Relaxed structures: Pm-3n V3Ge(100) on P63/mmc Ru(0001)

3 cells of V3Ge(100) on 10 of Ru(0001), with [010] along [1-100]; the film is strained by −1.2% and −4.9% in the plane and +2.5% along its normal. The learned potential PET-MAD placed the film on the substrate, for up to three pairs of terminations. DFT then relaxed up to 6 Å on each side of the interface, with the rest of the substrate held and the rest of the film rigid, and the same atoms of each slab alone.

The interface (15 Ge, 60 Ru and 45 V atoms), relaxed in r2SCAN+rVV10:
120
Lattice="0 4.6751 0 -13.4958 0 0 0 0 38.4" pbc="T T F"
Ru -10.796 1.557 7.575
Ru -8.097 1.557 7.575
Ru -5.397 1.557 7.575
Ru -2.698 1.557 7.575
Ru 0.001 1.557 7.575
Ru -12.145 3.895 7.575
Ru -9.446 3.895 7.575
Ru -6.747 3.895 7.575
Ru -4.048 3.895 7.575
Ru -1.349 3.895 7.575
Ru -12.146 0.779 9.627
Ru -9.447 0.779 9.627
Ru -6.748 0.779 9.627
Ru -4.049 0.779 9.627
Ru -1.349 0.779 9.627
Ru -10.796 3.117 9.627
Ru -8.097 3.117 9.627
Ru -5.398 3.117 9.627
Ru -2.699 3.117 9.627
Ru 0 3.117 9.627
Ru -10.797 1.557 11.779
Ru -8.098 1.557 11.779
Ru -5.399 1.557 11.779
Ru -2.7 1.557 11.779
Ru -0.001 1.557 11.779
Ru -12.147 3.895 11.779
Ru -9.448 3.895 11.779
Ru -6.749 3.895 11.779
Ru -4.049 3.895 11.779
Ru -1.35 3.895 11.779
Ru -12.147 0.772 13.93
Ru -9.449 0.777 13.922
Ru -6.747 0.777 13.921
Ru -4.048 0.772 13.929
Ru -1.35 0.775 13.932
Ru -10.802 3.114 13.928
Ru -8.098 3.112 13.915
Ru -5.394 3.115 13.927
Ru -2.701 3.117 13.938
Ru 0.001 3.116 13.938
Ru -10.807 1.547 16.023
Ru -5.387 1.548 16.019
Ru -13.487 1.56 16.014
Ru -8.098 1.569 15.995
Ru -2.709 1.559 16.012
Ru -12.162 3.904 16.074
Ru -9.43 3.895 16.059
Ru -6.766 3.894 16.055
Ru -4.035 3.904 16.071
Ru -1.35 3.869 16.076
Ru -9.425 0.81 18.13
Ru -6.763 0.81 18.119
Ru -1.351 0.8 18.088
Ru -10.772 3.119 18.095
Ru -5.426 3.117 18.095
Ru -12.172 0.837 18.209
Ru -4.027 0.84 18.207
Ru -13.457 3.097 18.217
Ru -8.099 3.086 18.179
Ru -2.74 3.099 18.217
Ge -10.404 1.859 20.244
Ge -5.846 1.875 20.245
Ge -1.373 2.071 20.258
V -11.544 4.219 20.261
V -9.236 4.185 20.282
V -7.015 4.2 20.276
V -4.7 4.234 20.256
V -2.496 4.398 20.329
V -0.253 4.396 20.324
V -8.125 1.852 21.212
V -12.629 1.964 21.28
V -3.617 1.972 21.276
V -10.359 0.77 22.59
V -5.888 0.775 22.585
V -1.375 0.833 22.579
V -10.379 3.045 22.569
V -5.867 3.05 22.57
V -1.376 3.115 22.625
Ge -8.123 4.23 22.613
Ge -12.616 4.286 22.635
Ge -3.631 4.29 22.635
V -8.123 1.904 23.735
V -12.62 1.944 23.757
V -3.626 1.947 23.755
Ge -10.369 1.924 24.993
Ge -5.877 1.926 24.992
Ge -1.375 1.941 25.003
V -11.501 4.263 24.993
V -9.232 4.259 24.987
V -7.014 4.261 24.987
V -4.746 4.264 24.992
V -2.511 4.279 24.999
V -0.241 4.279 24.999
V -12.621 1.931 26.212
V -8.123 1.931 26.212
V -3.624 1.931 26.212
V -10.374 0.799 27.409
V -5.876 0.799 27.409
V -1.377 0.799 27.409
V -10.375 3.063 27.411
V -5.876 3.063 27.411
V -1.378 3.063 27.411
Ge -12.624 4.268 27.373
Ge -8.125 4.268 27.373
Ge -3.626 4.268 27.373
V -12.623 1.93 28.683
V -8.124 1.93 28.683
V -3.626 1.93 28.683
V -11.591 4.268 29.776
V -9.155 4.268 29.777
V -7.092 4.268 29.776
V -4.656 4.268 29.777
V -2.594 4.268 29.776
V -0.158 4.268 29.777
Ge -10.375 1.93 29.872
Ge -5.876 1.93 29.872
Ge -1.377 1.93 29.872
V -12.627 1.93 30.931
V -8.128 1.93 30.931
V -3.629 1.93 30.931

The strained slab of Pm-3n V3Ge(100) alone (15 Ge and 45 V atoms), relaxed in r2SCAN+rVV10:
60
Lattice="0 4.6751 0 -13.4958 0 0 0 0 24" pbc="T T F"
Ge -10.372 1.907 6.563
Ge -5.873 1.907 6.563
Ge -1.375 1.907 6.564
V -11.585 4.245 6.751
V -9.161 4.245 6.752
V -7.084 4.245 6.751
V -4.66 4.245 6.751
V -2.587 4.245 6.751
V -0.162 4.245 6.751
V -12.621 1.907 7.696
V -8.123 1.907 7.695
V -3.624 1.907 7.696
V -10.372 0.771 9.003
V -5.873 0.771 9.003
V -1.374 0.771 9.003
V -10.372 3.044 9.002
V -5.873 3.044 9.003
V -1.375 3.044 9.003
Ge -12.621 4.245 9.093
Ge -8.122 4.245 9.092
Ge -3.624 4.245 9.093
V -12.621 1.907 10.207
V -8.122 1.907 10.207
V -3.624 1.907 10.207
Ge -10.371 1.908 11.42
Ge -5.873 1.908 11.42
Ge -1.374 1.908 11.42
V -11.504 4.245 11.428
V -9.239 4.245 11.427
V -7.006 4.245 11.428
V -4.741 4.245 11.427
V -2.507 4.245 11.428
V -0.242 4.245 11.427
V -12.62 1.908 12.641
V -8.122 1.908 12.641
V -3.623 1.908 12.641
V -10.374 0.775 13.837
V -5.875 0.775 13.837
V -1.377 0.775 13.837
V -10.374 3.039 13.84
V -5.876 3.039 13.84
V -1.377 3.039 13.84
Ge -12.623 4.244 13.802
Ge -8.124 4.244 13.802
Ge -3.626 4.244 13.802
V -12.622 1.907 15.112
V -8.124 1.907 15.112
V -3.625 1.907 15.112
V -11.59 4.245 16.204
V -9.154 4.244 16.206
V -7.092 4.245 16.204
V -4.655 4.244 16.206
V -2.593 4.245 16.204
V -0.157 4.244 16.206
Ge -10.374 1.907 16.301
Ge -5.875 1.907 16.301
Ge -1.377 1.907 16.301
V -12.626 1.906 17.36
V -8.127 1.906 17.36
V -3.629 1.906 17.36

The interface (15 Ge, 60 Ru and 45 V atoms), relaxed in r2SCAN+rVV10:
120
Lattice="0 4.6751 0 -13.4958 0 0 0 0 36" pbc="T T F"
Ru -10.796 1.557 6.56
Ru -8.097 1.557 6.56
Ru -5.397 1.557 6.56
Ru -2.698 1.557 6.56
Ru 0.001 1.557 6.56
Ru -12.145 3.895 6.56
Ru -9.446 3.895 6.56
Ru -6.747 3.895 6.56
Ru -4.048 3.895 6.56
Ru -1.349 3.895 6.56
Ru -12.146 0.779 8.613
Ru -9.447 0.779 8.613
Ru -6.748 0.779 8.613
Ru -4.049 0.779 8.613
Ru -1.349 0.779 8.613
Ru -10.796 3.117 8.613
Ru -8.097 3.117 8.613
Ru -5.398 3.117 8.613
Ru -2.699 3.117 8.613
Ru 0 3.117 8.613
Ru -10.797 1.557 10.764
Ru -8.098 1.557 10.764
Ru -5.399 1.557 10.764
Ru -2.7 1.557 10.764
Ru -0.001 1.557 10.764
Ru -12.147 3.895 10.764
Ru -9.448 3.895 10.764
Ru -6.749 3.895 10.764
Ru -4.049 3.895 10.764
Ru -1.35 3.895 10.764
Ru -12.125 0.756 12.911
Ru -9.464 0.768 12.923
Ru -6.732 0.767 12.923
Ru -4.071 0.756 12.911
Ru -1.35 0.772 12.916
Ru -13.469 3.137 12.873
Ru -10.806 3.124 12.911
Ru -8.098 3.141 12.896
Ru -5.391 3.124 12.911
Ru -2.727 3.137 12.873
Ru -13.374 1.635 14.935
Ru -8.098 1.606 14.926
Ru -2.822 1.634 14.935
Ru -1.35 3.744 14.929
Ru -9.477 3.858 15.045
Ru -6.719 3.858 15.045
Ru -10.814 1.586 15.057
Ru -5.382 1.586 15.057
Ru -12.162 3.878 15.179
Ru -4.034 3.879 15.179
Ru -1.35 0.763 16.655
Ru -9.327 0.779 17.027
Ru -6.869 0.779 17.027
Ru -12.323 0.8 17.241
Ru -3.873 0.799 17.242
Ru -8.098 3.154 17.156
Ru -10.827 3.166 17.446
Ru -5.369 3.166 17.446
Ru -2.645 3.166 17.462
Ru -0.055 3.167 17.463
V -1.35 0.831 18.789
V -10.52 0.91 18.839
V -5.678 0.909 18.84
V -8.098 1.998 19.545
V -8.098 4.365 19.535
V -12.597 2.006 19.816
V -3.598 2.006 19.815
V -12.606 4.349 19.802
V -3.589 4.349 19.802
Ge -1.35 3.168 19.907
Ge -10.322 3.211 19.99
Ge -5.873 3.211 19.99
V -1.35 0.832 21.029
V -10.35 0.854 21.076
V -5.845 0.854 21.077
Ge -8.098 0.85 22.216
Ge -12.602 0.845 22.258
Ge -3.593 0.845 22.258
V -11.45 3.184 22.3
V -9.244 3.186 22.311
V -6.952 3.186 22.309
V -4.746 3.184 22.302
V -2.444 3.181 22.285
V -0.256 3.181 22.287
V -10.331 0.849 23.479
V -5.866 0.849 23.479
V -1.35 0.845 23.504
V -12.596 1.98 24.695
V -8.098 1.98 24.695
V -3.599 1.98 24.695
Ge -10.346 3.184 24.694
Ge -5.848 3.184 24.694
Ge -1.349 3.184 24.694
V -12.596 4.391 24.695
V -8.098 4.391 24.695
V -3.599 4.391 24.695
V -10.345 0.847 25.887
V -5.846 0.847 25.887
V -1.347 0.847 25.887
Ge -12.595 0.846 27.046
Ge -8.096 0.846 27.046
Ge -3.598 0.846 27.046
V -11.459 3.183 27.096
V -9.232 3.183 27.101
V -6.96 3.183 27.096
V -4.734 3.183 27.101
V -2.462 3.183 27.096
V -0.235 3.183 27.101
V -10.344 0.85 28.396
V -5.846 0.85 28.396
V -1.347 0.85 28.396
V -12.596 1.88 29.42
V -8.097 1.88 29.42
V -3.599 1.88 29.42
V -12.596 4.49 29.419
V -8.098 4.49 29.419
V -3.599 4.49 29.419
Ge -10.347 3.186 29.489
Ge -5.848 3.186 29.489
Ge -1.349 3.186 29.489

The strained slab of Pm-3n V3Ge(100) alone (15 Ge and 45 V atoms), relaxed in r2SCAN+rVV10:
60
Lattice="0 4.6751 0 -13.4958 0 0 0 0 24" pbc="T T F"
V -10.353 0.83 6.637
V -5.85 0.83 6.637
V -1.354 0.829 6.637
Ge -10.348 3.168 7.683
Ge -5.849 3.168 7.683
Ge -1.351 3.167 7.682
V -12.597 1.94 7.813
V -8.099 1.94 7.813
V -3.6 1.941 7.813
V -12.598 4.395 7.814
V -8.099 4.395 7.814
V -3.6 4.395 7.814
V -10.348 0.831 8.849
V -5.849 0.831 8.849
V -1.351 0.831 8.849
V -11.452 3.167 10.14
V -9.244 3.167 10.142
V -6.953 3.167 10.14
V -4.745 3.167 10.142
V -2.455 3.167 10.14
V -0.247 3.167 10.142
Ge -12.597 0.83 10.189
Ge -8.099 0.83 10.189
Ge -3.6 0.83 10.189
V -10.349 0.83 11.387
V -5.85 0.83 11.387
V -1.351 0.83 11.386
V -12.597 1.963 12.565
V -8.098 1.963 12.565
V -3.6 1.963 12.565
Ge -10.347 3.167 12.565
Ge -5.848 3.167 12.565
Ge -1.35 3.167 12.565
V -12.597 4.373 12.565
V -8.098 4.373 12.565
V -3.6 4.373 12.565
V -10.345 0.83 13.757
V -5.847 0.83 13.757
V -1.348 0.83 13.757
Ge -12.595 0.829 14.916
Ge -8.097 0.829 14.916
Ge -3.598 0.829 14.916
V -11.46 3.166 14.966
V -9.233 3.166 14.971
V -6.961 3.166 14.966
V -4.734 3.166 14.971
V -2.462 3.166 14.966
V -0.236 3.166 14.971
V -10.345 0.833 16.266
V -5.846 0.833 16.266
V -1.347 0.833 16.266
V -12.597 1.863 17.29
V -8.098 1.863 17.29
V -3.599 1.863 17.29
V -12.597 4.473 17.289
V -8.098 4.473 17.289
V -3.6 4.473 17.289
Ge -10.347 3.169 17.359
Ge -5.848 3.169 17.359
Ge -1.35 3.169 17.359
